Relaxed structures from a DFT study of As on N's site in ScAl7N8 (Cm)

They can include metastable forms and reference structures, such as a clean host or a free molecule. Learned potentials proposed many of the starting structures, and made any amorphous part.

A periodic cell (Al28AsN31Sc4, charge -3, net moment 1 μB), relaxed in HSE06:
64
Lattice="-5.0116 6.3218 5.4805 5.0116 6.3218 -5.4805 -5.0257 6.3218 -5.484" pbc="T T T"
Al 0.045 10.995 -8.132
N -0.572 9.415 -7.351
N -0.454 12.612 -7.271
Al -2.453 9.426 -7.231
Al -2.333 12.606 -7.216
N 2.274 9.658 -5.592
Al -0.492 6.331 -5.474
Sc 4.728 6.337 -5.477
N -3.148 9.478 -5.478
Al -5.017 15.772 -5.471
As 1.901 6.34 -5.441
N -2.9 12.612 -5.423
N -3.1 15.813 -5.449
Sc 0.176 9.335 -5.326
Al -2.436 11 -4.596
N -0.553 11.103 -4.562
Al -2.433 14.242 -4.613
N -0.933 7.801 -4.53
Al -2.721 7.891 -4.538
N -5.542 11.059 -4.506
N -5.54 14.253 -4.504
N -5.602 8.073 -4.418
N -5.538 17.23 -4.423
Al 2.475 8.306 -4.252
Al 0.105 4.723 -2.864
Al 0.186 8.001 -2.949
N -3.046 11.005 -2.807
Al 0.116 10.965 -2.817
N -3.041 14.26 -2.82
N -3.095 4.745 -2.708
Al -5.024 7.949 -2.653
N -3.137 7.909 -2.688
Al -4.97 11.074 -2.734
Al -4.97 14.216 -2.729
N 2.051 4.716 -2.548
N 2.146 7.878 -2.418
Al -2.351 12.63 -2.17
N -0.493 12.626 -2.068
N -0.531 6.345 -2.04
Al -2.377 3.187 -1.89
N -0.489 3.151 -1.867
Al -2.431 6.335 -1.892
Al -2.392 9.451 -1.851
N -5.57 9.559 -1.856
Al -7.576 12.644 -1.858
N -5.67 12.645 -1.887
N -0.509 9.488 -1.813
Al -7.448 9.527 -1.732
Sc 0.083 6.333 -0.106
N -8.185 12.633 -0.052
Al -0.055 3.199 0.008
Al -4.933 6.301 0.025
N -2.985 6.334 -0.005
N -2.796 9.354 -0.038
Sc -4.881 9.586 0.121
Al -2.388 4.801 0.915
N -5.564 7.828 0.915
Al -2.386 7.852 0.928
Al -7.682 11.083 0.944
N -5.864 11.155 0.976
Al -2.392 10.737 1.158
N -3.004 4.737 2.734
Al -4.917 7.938 2.668
N -3.027 7.903 2.726

A periodic cell (Al28AsN31Sc4, charge +4, net moment 2 μB), relaxed in HSE06:
64
Lattice="-5.0116 6.3218 5.4805 5.0116 6.3218 -5.4805 -5.0257 6.3218 -5.484" pbc="T T T"
Al 0.029 11.015 -8.168
N -0.61 9.443 -7.388
Al -2.483 9.448 -7.322
Al -2.417 12.634 -7.287
N -0.522 12.597 -7.285
Al -2.609 15.87 -7.192
Al -4.895 9.573 -5.603
N -2.822 6.345 -5.468
Sc 0.047 9.431 -5.478
N -2.983 9.51 -5.501
N -2.976 12.629 -5.48
Al -5.037 15.751 -5.465
N 2.142 9.503 -5.419
N -3.121 15.801 -5.422
As 1.736 6.896 -5.079
N 0.059 7.523 -4.613
Al -2.43 11.073 -4.584
Al -2.488 14.209 -4.578
N -5.172 8.012 -4.486
Al -3.108 7.968 -4.501
N -5.683 10.875 -4.514
N -0.559 11.108 -4.519
N -5.635 14.281 -4.506
N -5.591 17.288 -4.492
Al 0.023 4.746 -2.772
Al -5.012 11.018 -2.768
N -3.097 11.016 -2.769
Al 0.01 11.045 -2.764
N -3.098 14.255 -2.757
N 1.938 4.731 -2.686
Al 0.147 7.836 -2.706
N -3.015 7.907 -2.664
N 2.054 7.939 -2.67
Al -5.011 14.219 -2.749
N -3.096 4.71 -2.649
Al -4.886 7.828 -2.577
N -5.743 9.422 -2.051
Al -2.475 12.641 -2.143
Al -7.54 12.661 -1.979
N -0.518 3.154 -1.861
N -0.575 6.31 -1.945
N -0.487 9.442 -1.868
N -5.635 12.594 -1.895
N -0.645 12.63 -1.945
Al -2.414 3.142 -1.797
Al -2.454 6.303 -1.833
Al -2.388 9.485 -1.835
Sc -5.04 9.481 -0.064
Sc 0.02 12.571 -0.052
Al -4.998 6.308 0.03
Sc -0.016 6.285 0.014
N -3.052 6.363 -0.013
N -2.958 9.487 -0.028
Al -5.866 12.542 -0.039
Al -2.535 4.85 0.91
N -5.615 7.824 0.941
Al -2.483 7.908 0.913
N -5.717 11.046 0.988
Al -2.391 10.808 1.104
Al -7.579 10.953 1.062
Al -1.815 2.431 1.468
N -3.11 4.744 2.737
Al -5.005 7.905 2.698
N -3.109 7.911 2.719

A periodic cell (Al28AsN31Sc4, charge +3, net moment 3 μB), relaxed in HSE06:
64
Lattice="-5.0116 6.3218 5.4805 5.0116 6.3218 -5.4805 -5.0257 6.3218 -5.484" pbc="T T T"
Al 0.057 11.052 -8.152
N -0.636 9.476 -7.41
Al -2.515 9.439 -7.275
Al -2.426 12.642 -7.309
N -0.527 12.642 -7.302
Al -0.836 6.32 -5.462
As 1.695 6.32 -5.464
Al -4.976 9.516 -5.488
N -3.062 9.481 -5.474
Sc 0.012 9.454 -5.483
N 2.09 9.509 -5.48
Sc -5.009 12.642 -5.482
N -2.944 12.642 -5.495
Al -4.976 15.768 -5.488
N -3.062 15.803 -5.475
Al -2.459 11.051 -4.616
Al -2.459 14.233 -4.616
N -0.677 7.849 -4.461
N -5.497 7.994 -4.483
Al -2.568 7.98 -4.464
N -5.612 10.971 -4.505
N -0.585 11.134 -4.515
N -5.612 14.313 -4.505
N -5.497 17.29 -4.483
Al 2.758 8.291 -4.3
Al -5 11.037 -2.75
N -3.074 11.026 -2.783
Al 0.049 11.036 -2.768
Al -5 14.247 -2.75
N -3.074 14.258 -2.783
N -3.075 4.716 -2.673
N 1.948 4.723 -2.691
Al 0.022 4.763 -2.728
Al -4.954 7.91 -2.672
N -3.075 7.925 -2.673
Al 0.022 7.877 -2.728
N 1.948 7.917 -2.691
Al -2.339 12.642 -2.299
N -0.549 12.642 -1.956
N -0.601 6.32 -1.927
N -5.648 9.486 -1.929
Al -7.543 12.642 -1.949
N -5.61 12.642 -1.865
Al -2.407 3.15 -1.824
N -0.509 3.158 -1.83
Al -2.485 6.32 -1.831
Al -7.526 9.523 -1.794
Al -2.406 9.49 -1.824
N -0.508 9.483 -1.83
Al -4.992 6.32 0.023
N -3.044 6.32 0.001
Sc -5 9.508 -0.003
N -2.922 9.453 0
Sc -9.982 12.642 -0.015
N -7.85 12.642 -0.01
Al -2.457 4.784 0.918
Al -2.457 7.856 0.918
N -5.596 7.828 0.966
Al -7.58 10.982 1.017
N -5.689 11.113 1.019
Al -2.254 10.671 1.18
N -3.074 4.733 2.722
Al -4.962 7.926 2.713
N -3.074 7.907 2.722

A periodic cell (Al28AsN31Sc4, charge +6), relaxed in DD-RSH-CAM:
64
Lattice="-5.0116 6.3218 5.4805 5.0116 6.3218 -5.4805 -5.0257 6.3218 -5.484" pbc="T T T"
Al 0.044 11 -8.191
Al -2.488 9.433 -7.381
N -0.627 9.438 -7.45
Al -2.418 12.584 -7.324
N -0.527 12.579 -7.298
Al -2.675 15.854 -7.209
Al -4.809 9.537 -5.664
N -2.804 6.332 -5.471
N -2.913 9.51 -5.529
Sc -0.142 9.487 -5.521
N -2.993 12.627 -5.522
Al -5.026 15.738 -5.446
N -3.108 15.775 -5.44
N 2.114 9.267 -5.326
As 1.696 7.515 -4.686
Al -2.434 11.089 -4.603
Al -2.495 14.192 -4.589
N -0.122 7.666 -4.539
N -5.092 8.031 -4.482
Al -3.042 7.961 -4.502
N -5.744 10.778 -4.504
N -0.566 11.147 -4.502
N -5.639 14.251 -4.523
N -5.573 17.283 -4.505
Al -6.474 9.097 -3.877
N 2.029 7.895 -2.872
Al 0.019 4.736 -2.79
N -3.101 11.009 -2.783
Al 0.007 11.047 -2.752
Al -5.016 14.204 -2.764
N 1.931 4.731 -2.748
Al -0.052 7.849 -2.652
N -2.969 7.885 -2.657
Al -4.995 11.047 -2.735
N -3.102 14.209 -2.743
N -3.084 4.656 -2.64
Al -4.828 7.769 -2.58
Al -2.412 12.616 -2.22
N -5.77 9.391 -2.093
Al -7.527 12.65 -1.966
N -0.513 3.139 -1.867
N -0.584 6.271 -1.917
N -5.619 12.596 -1.872
N -0.624 12.627 -1.94
Al -2.404 3.077 -1.818
Al -2.457 6.256 -1.833
Al -2.391 9.482 -1.824
N -0.487 9.464 -1.831
Sc -5.064 9.479 -0.069
Sc -0.039 6.24 0.028
Al -5.02 6.324 0.021
N -3.072 6.319 -0.027
N -2.979 9.474 -0.038
Al -5.841 12.577 -0.012
Sc 0.035 12.585 -0.042
Al -2.633 4.833 0.919
N -5.629 7.826 0.936
Al -2.489 7.878 0.897
N -5.696 11.068 0.975
Al -2.342 10.735 1.099
Al -7.56 10.946 1.051
N -3.109 4.719 2.732
Al -4.993 7.889 2.679
N -3.106 7.884 2.701

A periodic cell (Al28AsN31Sc4, charge +5, net moment 1 μB), relaxed in DD-RSH-CAM:
64
Lattice="-5.0116 6.3218 5.4805 5.0116 6.3218 -5.4805 -5.0257 6.3218 -5.484" pbc="T T T"
Al 0.043 11.009 -8.176
Al -2.503 9.448 -7.354
N -0.633 9.438 -7.435
Al -2.42 12.648 -7.315
N -0.52 12.581 -7.285
Al -2.653 15.863 -7.164
Al -4.869 9.525 -5.627
N -2.811 6.346 -5.468
N -2.953 9.514 -5.51
Sc -0.112 9.459 -5.506
N -2.997 12.622 -5.502
Al -5.024 15.733 -5.458
N 2.12 9.246 -5.408
N -3.112 15.801 -5.403
As 1.732 7.391 -5.097
N -0.024 7.606 -4.587
Al -2.439 11.093 -4.583
Al -2.491 14.195 -4.596
N -5.122 8.008 -4.468
Al -3.08 7.967 -4.492
N -5.773 10.756 -4.495
N -0.562 11.13 -4.504
N -5.642 14.249 -4.526
N -5.566 17.275 -4.495
Al 0.034 4.757 -2.789
N -3.108 11.021 -2.77
Al -5.016 14.209 -2.77
N -3.102 14.244 -2.789
N 1.942 4.747 -2.733
N -2.987 7.894 -2.651
Al 0.135 7.851 -2.687
N 2.061 7.974 -2.691
Al -5.012 11.018 -2.749
Al -0.008 11.05 -2.744
N -3.081 4.691 -2.639
Al -4.838 7.785 -2.561
N -5.748 9.4 -2.068
Al -2.485 12.649 -2.136
Al -7.536 12.657 -1.972
Al -2.401 3.104 -1.854
N -0.51 3.151 -1.871
N -0.557 6.304 -1.931
N -5.638 12.589 -1.899
N -0.657 12.636 -1.937
Al -2.431 6.285 -1.835
Al -2.381 9.482 -1.829
N -0.487 9.452 -1.848
Sc -5.048 9.485 -0.064
Sc -0.041 6.229 0.027
Al -5.012 6.312 0.025
N -3.057 6.31 -0.019
N -2.963 9.479 -0.029
Al -5.847 12.569 -0.032
Sc 0.024 12.573 -0.044
Al -2.611 4.818 0.933
N -5.619 7.823 0.93
Al -2.487 7.878 0.904
N -5.698 11.07 0.976
Al -2.33 10.733 1.122
Al -7.56 10.962 1.059
Al -1.599 2.618 1.638
N -3.122 4.731 2.744
Al -5.007 7.89 2.684
N -3.114 7.897 2.706

A periodic cell (Al28AsN31Sc4, charge +4), relaxed in DD-RSH-CAM:
64
Lattice="-5.0116 6.3218 5.4805 5.0116 6.3218 -5.4805 -5.0257 6.3218 -5.484" pbc="T T T"
Al 0.045 11.017 -8.163
N -0.628 9.443 -7.41
Al -2.507 9.451 -7.328
Al -2.417 12.65 -7.282
N -0.511 12.597 -7.283
Al -2.609 15.889 -7.165
Al -4.922 9.547 -5.585
N -2.824 6.357 -5.466
Sc -0.036 9.429 -5.493
N -2.991 9.512 -5.5
Sc -5.037 12.599 -5.47
N -2.971 12.619 -5.481
Al -5.014 15.749 -5.465
N 2.155 9.208 -5.443
N -3.104 15.828 -5.405
As 1.743 7.228 -5.309
N 0.039 7.563 -4.601
Al -2.441 11.078 -4.575
Al -2.474 14.214 -4.617
Al -3.103 7.973 -4.487
N -5.71 10.86 -4.53
N -0.562 11.107 -4.513
N -5.648 14.28 -4.525
N -5.555 17.28 -4.483
N -5.138 8.006 -4.448
Al 3.201 8.574 -3.896
N -3.101 14.276 -2.851
Al 0.034 4.764 -2.78
Al -5.029 11.008 -2.779
N -3.115 11.025 -2.772
Al -0.013 11.055 -2.751
Al -5.015 14.221 -2.775
N 1.946 4.748 -2.708
Al 0.166 7.843 -2.696
N -3.081 4.705 -2.634
N -2.99 7.904 -2.643
Al -4.838 7.828 -2.54
N 2.036 7.979 -2.538
Al -2.54 12.676 -2.131
N -5.733 9.415 -2.045
Al -7.546 12.665 -1.98
Al -2.398 3.106 -1.874
N -0.511 3.157 -1.866
N -0.565 6.311 -1.939
N -0.496 9.458 -1.854
N -5.661 12.593 -1.917
N -0.682 12.643 -1.943
Al -2.432 6.293 -1.822
Al -2.383 9.501 -1.829
Sc -5.035 9.502 -0.056
Al -4.998 6.299 0.034
N -3.047 6.296 0
N -2.953 9.505 -0.018
Al -5.854 12.576 -0.044
Sc 0.001 12.579 -0.047
N -5.598 7.825 0.926
Al -2.488 7.888 0.909
Al -2.527 4.793 0.954
N -5.705 11.079 0.981
Al -2.326 10.776 1.136
Al -7.568 10.977 1.063
N -3.13 4.744 2.743
Al -5.013 7.895 2.69
N -3.118 7.909 2.711

A periodic cell (Al28AsN31Sc4, charge +3, net moment 1 μB), relaxed in DD-RSH-CAM:
64
Lattice="-5.0116 6.3218 5.4805 5.0116 6.3218 -5.4805 -5.0257 6.3218 -5.484" pbc="T T T"
Al 0.038 11.036 -8.149
N -0.625 9.463 -7.375
Al -2.507 9.45 -7.291
Al -2.399 12.646 -7.274
N -0.512 12.625 -7.281
N -2.861 6.365 -5.461
Sc 0.09 9.414 -5.476
N -3.039 9.508 -5.492
N -2.945 12.636 -5.476
Sc -5.009 12.658 -5.487
Al -5.007 15.756 -5.486
N 2.17 9.531 -5.443
N -3.102 15.811 -5.446
As 1.676 6.611 -5.297
N 0.131 7.482 -4.645
Al -2.436 11.06 -4.592
Al -2.469 14.228 -4.593
N -5.248 8.037 -4.457
Al -3.16 7.981 -4.486
N -5.611 10.994 -4.503
N -0.56 11.089 -4.529
N -5.624 14.31 -4.502
N -5.549 17.281 -4.481
Al 2.915 8.305 -4.244
Al 0.01 4.768 -2.759
N -3.082 11.013 -2.795
Al 0.023 11.038 -2.773
N -3.099 14.268 -2.777
N 1.939 4.736 -2.683
Al 0.202 7.834 -2.724
N -3.058 7.917 -2.658
Al -5.001 11.048 -2.748
Al -5.022 14.237 -2.748
N -3.099 4.722 -2.645
Al -4.949 7.916 -2.559
N 2.088 7.965 -2.597
Al -2.483 12.635 -2.174
N -0.581 6.338 -1.959
N -0.644 12.626 -1.951
Al -7.562 12.671 -1.986
N -0.491 9.435 -1.888
N -5.64 9.511 -1.904
N -5.684 12.632 -1.904
Al -2.412 3.153 -1.811
N -0.52 3.167 -1.845
Al -2.467 6.323 -1.828
Al -2.393 9.486 -1.841
Al -7.519 9.563 -1.744
Al 0.047 3.281 -0.053
Al -4.98 6.303 0.043
N -3.032 6.337 0.007
Sc -4.986 9.514 0.021
N -2.908 9.47 -0.013
Al -5.897 12.558 -0.042
Sc -0.025 12.592 -0.039
Al -2.455 4.807 0.936
Al -2.464 7.886 0.916
N -5.604 7.817 0.958
N -5.757 11.078 1.015
Al -2.33 10.751 1.144
Al -7.606 10.961 1.057
N -3.103 4.754 2.741
Al -5.01 7.91 2.713
N -3.116 7.927 2.718

A periodic cell (Al28AsN31Sc4, charge +2, net moment 2 μB), relaxed in DD-RSH-CAM:
64
Lattice="-5.0116 6.3218 5.4805 5.0116 6.3218 -5.4805 -5.0257 6.3218 -5.484" pbc="T T T"
Al 0.059 11.044 -8.153
N -0.632 9.467 -7.406
Al -2.516 9.431 -7.271
Al -2.43 12.642 -7.301
N -0.526 12.642 -7.305
Sc 0.02 9.442 -5.481
Al -4.982 9.509 -5.481
N -3.062 9.467 -5.473
N 2.097 9.485 -5.469
Sc -5.005 12.642 -5.484
N -2.941 12.642 -5.492
Al -4.982 15.775 -5.481
N -3.062 15.817 -5.473
Al -2.457 11.045 -4.619
Al -2.457 14.239 -4.619
N -0.673 7.841 -4.461
N -5.495 7.999 -4.472
Al -2.555 7.969 -4.462
N -5.617 10.972 -4.514
N -0.58 11.129 -4.528
N -5.617 14.312 -4.514
N -5.495 17.285 -4.472
Al 2.737 8.226 -4.284
Al -5.001 11.042 -2.76
N -3.079 11.012 -2.828
Al 0.033 11.047 -2.773
Al -5.001 14.242 -2.76
N -3.079 14.271 -2.828
N -3.074 4.718 -2.667
Al 0.029 4.761 -2.727
Al -4.953 7.918 -2.673
N -3.074 7.922 -2.667
Al 0.029 7.879 -2.727
N 1.949 4.702 -2.645
N 1.949 7.938 -2.645
Al -2.409 12.642 -2.249
Al -7.542 12.642 -1.955
N -0.572 12.642 -1.968
N -0.6 6.32 -1.928
N -5.644 9.495 -1.925
N -5.646 12.642 -1.893
Al -2.414 3.135 -1.828
N -0.518 3.152 -1.83
Al -2.483 6.32 -1.827
Al -7.527 9.531 -1.79
Al -2.413 9.505 -1.828
N -0.518 9.488 -1.83
Al -4.992 6.32 0.022
N -3.041 6.32 0.006
Sc -4.992 9.52 0
N -2.915 9.477 0.011
Sc -9.995 12.642 -0.019
N -7.846 12.642 -0.01
Al -5.792 12.642 -0.002
As -3.177 12.642 -0.025
Al -2.458 4.769 0.921
Al -2.458 7.871 0.921
N -5.592 7.833 0.952
Al -7.567 10.993 1.018
N -5.684 11.121 1.019
Al -2.274 10.736 1.197
N -3.089 4.735 2.72
Al -4.979 7.916 2.708
N -3.089 7.905 2.72

A periodic cell (Al28AsN31Sc4, charge +1, net moment 1 μB), relaxed in DD-RSH-CAM:
64
Lattice="-5.0116 6.3218 5.4805 5.0116 6.3218 -5.4805 -5.0257 6.3218 -5.484" pbc="T T T"
Al 0.044 11.034 -8.163
N -0.625 9.459 -7.395
Al -2.511 9.434 -7.28
Al -2.434 12.642 -7.326
N -0.529 12.642 -7.312
Al -0.722 6.32 -5.466
As 1.903 6.32 -5.468
Sc 0.037 9.44 -5.475
Al -4.985 9.514 -5.473
N -3.063 9.47 -5.478
N 2.101 9.561 -5.468
Sc -4.993 12.642 -5.49
N -2.933 12.642 -5.505
Al -4.985 15.77 -5.473
N -3.063 15.814 -5.478
Al -2.453 11.046 -4.618
Al -2.453 14.238 -4.618
N -0.689 7.85 -4.453
N -5.504 8.018 -4.471
Al -2.562 7.964 -4.468
N -5.602 10.989 -4.506
N -0.577 11.129 -4.53
N -5.602 14.295 -4.506
N -5.504 17.266 -4.471
Al 2.687 8.2 -4.358
Al -4.991 11.047 -2.752
N -3.073 11.011 -2.831
Al 0.034 11.051 -2.77
Al -4.991 14.237 -2.752
N -3.073 14.273 -2.831
N -3.085 4.722 -2.673
N 1.948 4.691 -2.654
Al 0.029 4.757 -2.73
Al -4.968 7.928 -2.683
N -3.085 7.919 -2.673
Al 0.029 7.883 -2.73
N 1.949 7.95 -2.654
Al -2.422 12.642 -2.205
N -0.568 12.642 -1.971
N -0.604 6.32 -1.931
N -5.636 9.504 -1.915
Al -7.54 12.642 -1.929
N -5.64 12.642 -1.879
Al -2.421 3.146 -1.818
N -0.521 3.152 -1.828
Al -2.492 6.32 -1.827
Al -7.523 9.528 -1.799
Al -2.421 9.494 -1.818
N -0.521 9.488 -1.828
Al -4.989 6.32 0.018
N -3.041 6.32 0.008
N -2.911 9.401 0.012
Sc -4.974 9.522 0.005
Sc -10.029 12.642 -0.005
N -7.866 12.642 -0.004
Al -2.451 4.783 0.925
Al -2.451 7.857 0.925
N -5.588 7.834 0.95
Al -7.573 10.998 1.012
N -5.701 11.112 1.027
Al -2.325 10.762 1.123
N -3.085 4.743 2.728
Al -4.978 7.912 2.711
N -3.085 7.897 2.728

A periodic cell (Al28AsN31Sc4), relaxed in DD-RSH-CAM:
64
Lattice="-5.0116 6.3218 5.4805 5.0116 6.3218 -5.4805 -5.0257 6.3218 -5.484" pbc="T T T"
Al 0.051 11.024 -8.159
N -0.62 9.451 -7.386
Al -2.508 9.436 -7.282
Al -2.438 12.642 -7.335
N -0.532 12.642 -7.318
N -3.004 6.32 -5.483
As 1.924 6.32 -5.474
Sc 0.035 9.417 -5.466
Al -4.975 9.519 -5.468
N -3.063 9.475 -5.482
N 2.103 9.564 -5.468
Sc -4.981 12.642 -5.493
N -2.922 12.642 -5.507
Al -4.975 15.765 -5.469
N -3.063 15.809 -5.483
Al -0.461 6.32 -5.445
Al -2.447 11.041 -4.615
Al -2.447 14.243 -4.615
Al -2.594 7.916 -4.496
N -5.596 11 -4.506
N -0.57 11.12 -4.545
N -5.596 14.284 -4.506
N -0.739 7.853 -4.445
N -5.493 8.056 -4.449
Al 2.696 8.186 -4.371
N -5.493 17.228 -4.449
N -3.071 11.018 -2.83
Al 0.054 11.052 -2.783
N -3.071 14.266 -2.83
N -3.086 4.723 -2.668
N 1.943 4.69 -2.66
Al 0.014 4.754 -2.741
Al -4.961 7.938 -2.679
N -3.086 7.917 -2.668
Al 0.014 7.886 -2.741
N 1.943 7.95 -2.66
Al -4.996 11.063 -2.744
Al -4.996 14.221 -2.744
Al -2.385 12.642 -2.178
N -0.529 12.642 -2.033
N -0.604 6.32 -1.928
N -5.632 9.511 -1.906
Al -7.559 12.642 -1.867
N -5.667 12.642 -1.872
Al -2.423 3.146 -1.822
N -0.52 3.147 -1.827
Al -2.494 6.32 -1.828
Al -7.52 9.527 -1.801
Al -2.423 9.495 -1.822
N -0.52 9.493 -1.827
Al -4.99 6.32 0.013
N -3.041 6.32 0.01
N -2.908 9.399 0.013
Sc -4.976 9.545 0.014
Sc -0.151 12.642 -0.006
Al -2.446 4.783 0.931
N -5.581 7.842 0.936
Al -2.446 7.857 0.931
Al -7.606 11.046 0.984
N -5.75 11.109 1.035
Al -2.316 10.776 1.11
N -3.073 4.738 2.729
Al -4.958 7.91 2.698
N -3.073 7.902 2.729

A periodic cell (Al28AsN31Sc4, charge -1, net moment 1 μB), relaxed in DD-RSH-CAM:
64
Lattice="-5.0116 6.3218 5.4805 5.0116 6.3218 -5.4805 -5.0257 6.3218 -5.484" pbc="T T T"
Al 0.058 11.016 -8.141
N -0.62 9.44 -7.368
Al -2.506 9.437 -7.286
Al -2.431 12.642 -7.34
N -0.529 12.642 -7.309
Sc 0.053 9.375 -5.459
Al -4.973 9.512 -5.456
N -3.066 9.478 -5.489
N 2.121 9.563 -5.468
Sc -4.963 12.642 -5.487
N -2.904 12.642 -5.507
Al -4.973 15.772 -5.456
N -3.066 15.806 -5.489
Al -0.506 6.32 -5.438
Al -2.433 11.031 -4.622
N -0.556 11.101 -4.565
Al -2.433 14.253 -4.622
Al -2.635 7.902 -4.502
N -5.589 11.011 -4.503
N -5.589 14.273 -4.503
N -0.775 7.851 -4.421
N -5.475 8.092 -4.4
Al 2.722 8.176 -4.389
N -5.475 17.192 -4.4
N -3.069 11.016 -2.842
Al 0.061 11.045 -2.798
N -3.069 14.268 -2.842
N 1.942 4.695 -2.669
Al 0.01 4.755 -2.736
Al -4.954 7.946 -2.66
Al 0.01 7.885 -2.736
N 1.942 7.945 -2.669
Al -4.993 11.065 -2.736
Al -4.993 14.219 -2.736
N -3.082 4.722 -2.649
N -3.082 7.919 -2.649
Al -2.374 12.642 -2.188
N -0.528 12.642 -2.116
N -0.599 6.32 -1.916
N -5.631 9.522 -1.887
Al -7.576 12.642 -1.858
N -5.679 12.642 -1.876
Al -2.412 3.135 -1.817
N -0.512 3.146 -1.826
Al -2.491 6.32 -1.821
Al -7.517 9.525 -1.806
Al -2.412 9.505 -1.817
N -0.512 9.495 -1.826
Sc -0.308 12.642 -0.056
Al -4.986 6.32 0.015
N -3.037 6.32 0.017
N -2.891 9.399 0.012
Sc -4.959 9.587 0.022
N -8.003 12.642 -0.013
As -3.126 12.642 -0.011
Al -2.437 4.78 0.93
N -5.568 7.861 0.915
Al -2.437 7.86 0.93
Al -7.646 11.06 0.979
Al -2.29 10.787 1.092
N -5.786 11.111 1.059
N -3.069 4.733 2.72
Al -4.95 7.917 2.682
N -3.069 7.907 2.72

A periodic cell (Al28AsN31Sc4, charge -2, net moment 2 μB), relaxed in DD-RSH-CAM:
64
Lattice="-5.0116 6.3218 5.4805 5.0116 6.3218 -5.4805 -5.0257 6.3218 -5.484" pbc="T T T"
Al 0.079 10.998 -8.116
Al -2.47 9.434 -7.271
N -0.588 9.431 -7.34
Al -2.395 12.625 -7.311
N -0.5 12.626 -7.297
As 1.89 6.357 -5.486
Al -4.999 9.516 -5.468
N -3.088 9.477 -5.491
N 2.22 9.608 -5.527
N -2.901 12.633 -5.491
Sc -4.954 12.665 -5.515
N -3.055 15.802 -5.478
Al -0.496 6.317 -5.447
Sc 0.118 9.346 -5.352
Al -4.968 15.776 -5.441
Al -2.434 11.021 -4.618
N -0.57 11.119 -4.578
Al -2.421 14.242 -4.621
Al -2.68 7.884 -4.516
N -5.557 11.034 -4.509
N -5.571 14.276 -4.488
N -0.863 7.795 -4.447
N -5.492 8.091 -4.407
Al 2.68 8.235 -4.352
N -5.463 17.197 -4.378
Al 0.034 4.775 -2.752
Al 0.08 7.966 -2.829
N -3.061 11.012 -2.829
Al 0.096 10.974 -2.831
N -3.046 14.262 -2.84
N -3.058 4.733 -2.665
N 1.968 4.693 -2.66
Al -4.969 7.94 -2.663
Al -4.979 11.073 -2.739
Al -4.976 14.224 -2.715
N -3.099 7.926 -2.646
N 2.028 7.911 -2.594
Al -2.343 12.628 -2.185
N -0.495 12.617 -2.13
N -0.566 6.352 -1.95
N -0.481 3.15 -1.859
N -5.61 9.531 -1.887
Al -7.574 12.639 -1.853
N -5.671 12.64 -1.874
Al -2.378 3.15 -1.846
Al -2.458 6.337 -1.841
Al -7.493 9.521 -1.794
Al -2.403 9.503 -1.805
N -0.518 9.491 -1.777
Sc -0.324 12.627 -0.06
Al -4.964 6.312 0.016
N -3.01 6.336 0.013
N -2.89 9.409 0.029
Sc -4.951 9.575 0.021
N -8.06 12.617 -0.028
Al -2.405 4.791 0.923
N -5.554 7.853 0.913
Al -2.417 7.87 0.94
Al -7.641 11.063 0.971
N -5.775 11.103 1.042
Al -2.278 10.802 1.095
N -3.026 4.737 2.722
Al -4.93 7.905 2.679
N -3.049 7.907 2.725

A periodic cell (Al28AsN31Sc4, charge -3, net moment 1 μB), relaxed in DD-RSH-CAM:
64
Lattice="-5.0116 6.3218 5.4805 5.0116 6.3218 -5.4805 -5.0257 6.3218 -5.484" pbc="T T T"
Al 0.047 10.997 -8.135
N -0.577 9.416 -7.361
N -0.453 12.613 -7.271
Al -2.459 9.427 -7.232
Al -2.329 12.606 -7.215
N 2.265 9.655 -5.586
Al -0.499 6.331 -5.474
Sc 4.735 6.337 -5.477
N -3.146 9.478 -5.477
Al -5.014 15.772 -5.468
As 1.899 6.339 -5.442
N -2.9 12.613 -5.424
N -3.098 15.813 -5.449
Sc 0.167 9.341 -5.344
Al -2.436 11.002 -4.598
N -0.555 11.105 -4.561
Al -2.433 14.242 -4.614
N -0.924 7.804 -4.533
Al -2.708 7.895 -4.538
N -5.547 11.054 -4.504
N -5.545 14.255 -4.506
N -5.595 8.075 -4.416
N -5.539 17.228 -4.421
Al 2.482 8.3 -4.25
Al 0.104 4.717 -2.863
Al 0.186 7.999 -2.939
N -3.045 11.007 -2.811
Al 0.117 10.968 -2.816
N -3.042 14.26 -2.824
N -3.095 4.743 -2.711
N -3.132 7.91 -2.69
Al -5.017 7.951 -2.654
Al -4.971 11.073 -2.734
Al -4.973 14.216 -2.733
N 2.056 4.716 -2.548
N 2.153 7.876 -2.417
Al -2.35 12.632 -2.175
N -0.496 12.63 -2.07
N -0.535 6.337 -2.036
N -0.497 3.148 -1.862
Al -2.381 3.187 -1.883
Al -2.436 6.333 -1.892
N -5.57 9.558 -1.857
Al -7.575 12.644 -1.861
N -5.673 12.645 -1.887
Al -2.391 9.453 -1.848
N -0.511 9.494 -1.809
Al -7.449 9.525 -1.732
Sc 0.083 6.331 -0.102
Al -0.052 3.199 0.011
Al -4.935 6.301 0.025
N -2.985 6.333 -0.001
N -2.797 9.354 -0.036
N -8.177 12.635 -0.05
Sc -4.881 9.588 0.12
Al -2.39 4.798 0.914
N -5.566 7.827 0.914
Al -2.389 7.852 0.926
Al -7.677 11.081 0.944
N -5.864 11.157 0.974
Al -2.39 10.736 1.159
N -3.005 4.737 2.736
Al -4.917 7.941 2.667
N -3.03 7.902 2.725
